Relaxed structures: Cmc21 SrBi2Ta2O9(110) on F-43m VFeSb(110)

1 cell of SrBi2Ta2O9(110) on 3 of VFeSb(110), with [001] along [001]; the film is strained by +4.0% and −4.0% in the plane and +0.4% along its normal. The learned potential PET-MAD placed the film on the substrate, for up to three pairs of terminations. DFT then relaxed up to 6 Å on each side of the interface, with the rest of the substrate held and the rest of the film rigid, and the same atoms of each slab alone.

The strained slab of Cmc21 SrBi2Ta2O9(110) alone (16 Bi, 72 O, 8 Sr and 16 Ta atoms), relaxed in r2SCAN+rVV10:
112
Lattice="0 5.7383 0 -12.1727 0 0 0 0 35.84" pbc="T T F"
O -4.403 0.149 6.938
Bi -1.498 1.652 7.645
O -2.594 3.743 7.657
O -8.249 0.137 7.795
O -6.217 3.934 7.93
Ta -4.283 4.465 8.05
Sr -6.164 1.458 8.169
O -12.144 0.148 8.382
O -12.112 2.865 8.35
Ta -7.969 4.487 8.922
O -4.341 2.734 9.429
O -9.657 3.933 9.402
Bi -10.717 1.489 9.498
O -4.284 5.586 9.574
O -1.979 1.374 9.681
Bi -0.739 4.405 9.731
O -7.314 2.707 10.053
O -7.37 5.606 10.324
Ta -3.593 1.465 10.692
O -11.701 2.815 11.02
O -11.54 5.64 11.084
Sr -5.474 4.207 11.23
O -5.41 1.435 11.465
Ta -7.473 1.485 11.572
O -9.317 1.651 11.709
O -3.164 2.919 11.975
Bi -10.143 3.925 12.018
O -3.129 0.071 12.07
O -7.159 3.024 12.836
Bi -0.181 1.063 12.887
O -7.118 0.157 13.013
O -1.036 4.491 13.286
Ta -2.88 4.258 13.382
O -4.908 4.441 13.607
O -10.904 2.728 13.743
Sr -4.857 1.387 13.832
O -10.873 5.597 13.89
Ta -6.85 4.294 14.276
O -2.957 2.901 14.76
O -2.934 0.027 14.876
O -8.554 4.434 15.007
Bi -9.421 1.049 15.096
O -0.595 1.611 15.346
Bi -11.84 3.938 15.284
O -6.223 2.872 15.478
O -6.194 0.007 15.631
Ta -2.283 1.391 16.091
O -10.41 2.7 16.478
Sr -4.272 4.258 16.536
O -10.384 5.567 16.62
O -4.227 1.571 16.757
Ta -6.252 1.425 16.988
O -8.105 1.563 17.107
O -2.016 3 17.377
O -1.986 0.135 17.514
Bi -8.924 3.92 17.479
Bi -11.195 1.063 18.307
O -6.001 3.024 18.256
O -5.96 0.157 18.433
O -12.05 4.491 18.706
Ta -1.721 4.258 18.801
O -3.75 4.441 19.027
O -9.746 2.728 19.162
Sr -3.699 1.387 19.251
O -9.715 5.597 19.31
Ta -5.692 4.294 19.695
O -1.798 2.901 20.179
O -1.776 0.027 20.296
O -7.396 4.434 20.426
Bi -8.263 1.049 20.516
Bi -10.682 3.938 20.703
O -11.609 1.611 20.765
O -5.065 2.872 20.897
O -5.035 0.007 21.051
Ta -1.124 1.391 21.511
O -9.251 2.7 21.897
Sr -3.114 4.258 21.956
O -9.226 5.567 22.04
O -3.069 1.571 22.177
Ta -5.093 1.425 22.408
O -6.946 1.563 22.527
O -0.858 3 22.797
O -0.827 0.135 22.933
Bi -7.765 3.92 22.898
O -4.799 2.943 23.723
Bi -9.975 1.052 23.804
O -4.84 0.075 23.856
O -10.828 4.457 24.056
Ta -0.49 4.345 24.208
O -2.577 4.398 24.328
Sr -2.477 1.342 24.553
O -8.571 2.717 24.677
O -8.454 5.553 24.717
Ta -4.369 4.376 25.107
O -0.612 2.76 25.472
O -0.626 5.583 25.703
Bi -7.149 1.236 26.089
O -5.973 3.991 26.081
O -3.483 2.841 26.231
Bi -9.441 4.174 26.205
O -10.46 1.071 26.293
O -3.761 5.651 26.461
Ta -12.144 1.633 26.845
O -8.084 2.707 27.405
O -7.956 5.41 27.39
Sr -1.725 4.374 27.62
Ta -3.661 1.721 27.709
O -1.698 1.092 27.782
O -5.534 1.563 27.9
O -11.814 3.012 27.974
Bi -6.54 3.937 28.098
O -3.365 3.025 28.921
